Relaxed crystal structures

Ag3CuS2 (I41/a), relaxed in r2SCAN:
{"group": "I4_1/a", "origin": 2, "cell": {"a": 9.183, "c": 10.935}, "sites": [["Ag", "8c", 0, 0, 0], ["Ag", "16f", 0.1421, 0.0044, 0.5757], ["Cu", "8e", 0, 0.25, 0.4723], ["S", "16f", 0.0145, 0.4847, 0.7776]]}

Rb2CuVS4 (Fddd), relaxed in r2SCAN:
{"group": "Fddd", "origin": 2, "cell": {"a": 5.425, "b": 13.437, "c": 23.604}, "sites": [["Rb", "16g", 0.125, 0.125, 0.4469], ["Cu", "8a", 0.125, 0.125, 0.125], ["V", "8b", 0.125, 0.125, 0.625], ["S", "32h", 0.1067, 0.2816, 0.9276]]}

Cu2HgSiS4 (Pmn21), relaxed in r2SCAN:
{"group": "Pmn2_1", "cell": {"a": 7.609, "b": 6.447, "c": 6.266}, "sites": [["Cu", "4b", 0.2489, 0.1734, 0], ["Hg", "2a", 0, 0.3478, 0.4948], ["Si", "2a", 0, 0.6813, 0.0055], ["S", "2a", 0, 0.3576, 0.0893], ["S", "2a", 0, 0.7116, 0.6647], ["S", "4b", 0.2228, 0.8407, 0.1362]]}

SrLaCuS3 (Pnma), relaxed in r2SCAN:
{"group": "Pnma", "cell": {"a": 11.231, "b": 4.118, "c": 11.628}, "sites": [["Sr", "4c", 0.1804, 0.25, 0.0088], ["La", "4c", 0.0114, 0.25, 0.6826], ["Cu", "4c", 0.2549, 0.25, 0.2893], ["S", "4c", 0.1173, 0.25, 0.4415], ["S", "4c", 0.2768, 0.25, 0.6967], ["S", "4c", 0.4476, 0.25, 0.3592]]}

SrLaCuS3 (Cmcm), relaxed in r2SCAN:
{"group": "Cmcm", "cell": {"a": 4.054, "b": 12.969, "c": 10.869}, "sites": [["Sr", "4c", 0, 0.2509, 0.25], ["Cu", "4c", 0, 0.5278, 0.25], ["La", "4a", 0, 0, 0], ["S", "4c", 0, 0.924, 0.25], ["S", "8f", 0, 0.3598, 0.5832]]}
